Relaxed structures: AlAs0.6875Sb0.3125/In0.0625Al0.9375As0.5Sb0.5 on In0.6875Al0.3125As(001)

Each layer is strained to the substrate's lattice, and an alloy is one quasirandom cell.

Bulk AlAs0.6875Sb0.3125, strained in its (001) plane (16 Al, 11 As and 5 Sb atoms), relaxed in r2SCAN+rVV10:
32
Lattice="8.4216 0 0 0 8.4216 0 0 0 11.3647" pbc="T T T"
Al 0.121 0.102 0.739
Al 4.08 0.003 0.832
Al 0.009 4.114 0.799
Al 4.209 4.201 0.888
As 2.076 0.016 2.242
Sb 6.333 0.011 2.211
As 2.088 4.193 2.221
As 6.338 4.19 2.22
Al 2.103 2.1 3.59
Al 2.087 6.321 3.569
Al 6.316 2.197 3.685
Al 6.331 6.216 3.662
As 0.031 2.106 4.971
As 4.177 2.107 4.971
As 0.031 6.315 4.972
As 4.178 6.314 4.971
Al 0.01 0.002 6.332
Al 0.109 4.21 6.282
Al 4.096 4.195 6.306
Al 4.202 0.018 6.353
As 2.089 0.019 7.717
As 6.334 0.029 7.707
As 2.086 4.189 7.728
Sb 6.329 4.196 7.736
Al 2.097 6.306 9.03
Al 2.015 2.113 9.122
Al 6.32 6.435 9.139
Al 6.425 2.002 9.229
Sb 4.185 2.106 10.647
As 0.045 2.108 10.653
Sb 0.036 6.315 10.66
Sb 4.172 6.31 10.653

Bulk In0.0625Al0.9375As0.5Sb0.5, strained in its (001) plane (15 Al, 8 As, 1 In and 8 Sb atoms), relaxed in r2SCAN+rVV10:
32
Lattice="8.4216 0 0 0 8.4216 0 0 0 11.8183" pbc="T T T"
Al 4.221 4.208 0.511
Al 4.31 0.011 0.618
Al 8.419 4.079 0.61
In 8.315 0.106 0.741
Sb 2.223 0.029 2.238
As 6.168 0.039 2.229
Sb 2.142 4.162 2.152
Sb 6.284 4.175 2.16
Al 6.288 6.423 3.597
Al 6.185 2.003 3.713
Al 2.111 6.289 3.718
Al 2.241 2.116 3.836
Sb 8.386 2.073 5.223
Sb 8.372 6.356 5.23
As 4.257 2.072 5.258
Sb 4.244 6.331 5.255
Al 4.331 4.09 6.661
Al 4.222 0.105 6.767
Al 8.286 4.21 6.768
Al 8.419 0.011 6.874
As 2.147 0.046 8.179
As 6.283 0.034 8.186
Sb 2.145 4.192 8.153
As 6.261 4.179 8.185
Al 6.197 6.319 9.488
Al 6.295 2.106 9.583
Al 2.247 6.433 9.58
Al 2.13 2.017 9.673
As 8.396 2.148 10.92
Sb 8.406 6.267 10.949
As 4.245 2.074 11.015
As 4.255 6.356 11.022

A superlattice of the two layers (46 Al, 28 As, 2 In and 20 Sb atoms), relaxed in r2SCAN:
96
Lattice="8.4216 0 0 0 8.4216 0 0 0 34.7828" pbc="T T T"
Al 4.108 0.085 0.736
Al 0.108 0.001 0.81
Al 4.221 4.124 0.856
Al 8.398 4.203 0.898
As 2.131 0.01 2.209
Sb 6.297 0.004 2.224
As 2.114 4.197 2.22
As 6.297 4.193 2.263
Al 2.104 2.094 3.574
Al 2.133 6.324 3.563
Al 6.313 2.189 3.696
Al 6.288 6.221 3.682
As 0.037 6.318 4.93
As 0.037 2.101 4.958
As 4.17 2.103 4.972
As 4.171 6.314 5.014
Al 0.109 4.214 6.257
Al 4.095 4.185 6.315
Al 0.014 8.417 6.309
Al 4.198 0.024 6.361
As 2.081 0.019 7.703
As 6.344 0.03 7.692
As 2.077 4.186 7.717
Sb 6.337 4.196 7.729
Al 2.093 6.308 9.008
Al 2.011 2.108 9.103
Al 6.328 6.442 9.125
Al 6.435 1.996 9.216
As 0.054 2.102 10.638
Sb 4.183 2.09 10.622
Sb 0.044 6.32 10.646
Sb 4.169 6.325 10.622
Al 0.136 0.104 12.095
Al 0.019 4.111 12.132
Al 4.205 4.204 12.193
Al 4.07 8.421 12.194
Sb 6.341 0.009 13.548
As 2.106 4.193 13.546
As 6.327 4.189 13.504
As 2.074 0.016 13.626
Al 2.124 2.127 14.948
Al 2.09 6.293 14.927
Al 6.303 2.219 14.981
Al 6.343 6.192 14.958
As 4.212 2.119 16.327
As 0.006 2.211 16.252
As 0.009 6.212 16.295
As 4.215 6.306 16.282
In 8.349 0.025 17.74
Al 0.019 4.186 17.702
Al 4.197 4.224 17.659
Al 4.286 8.413 17.671
As 6.187 0.024 19.238
Sb 6.299 4.198 19.242
Sb 2.216 0.012 19.303
Sb 2.127 4.186 19.28
Al 6.204 1.991 20.743
Al 6.285 6.443 20.663
Al 2.112 6.305 20.825
Al 2.228 2.105 20.899
As 4.266 2.064 22.291
Sb 8.381 2.064 22.286
Sb 4.254 6.34 22.331
Sb 8.361 6.365 22.306
Al 4.332 4.081 23.709
Al 4.225 0.113 23.824
Al 8.28 4.205 23.823
Al 8.417 0.014 23.941
As 2.148 0.048 25.233
As 6.281 0.036 25.236
Sb 2.143 4.188 25.204
As 6.257 4.174 25.236
Al 6.198 6.323 26.53
Al 6.293 2.1 26.628
Al 2.246 6.434 26.629
Al 2.128 2.014 26.726
As 8.387 2.13 27.965
Sb 8.399 6.275 27.998
As 4.25 2.065 28.057
As 4.261 6.366 28.061
Al 4.233 4.209 29.342
Al 8.4 4.07 29.448
Al 4.317 0.012 29.493
In 8.301 0.105 29.632
Sb 2.142 4.153 30.94
Sb 6.275 4.173 31.008
Sb 2.226 0.034 31.104
As 6.155 0.046 31.142
Al 2.109 6.251 32.515
Al 6.28 6.396 32.474
Al 6.161 2.04 32.61
Al 2.248 2.155 32.66
As 4.21 2.138 34.147
Sb 8.412 2.122 34.052
Sb 4.202 6.278 34.091
Sb 8.404 6.297 34.053
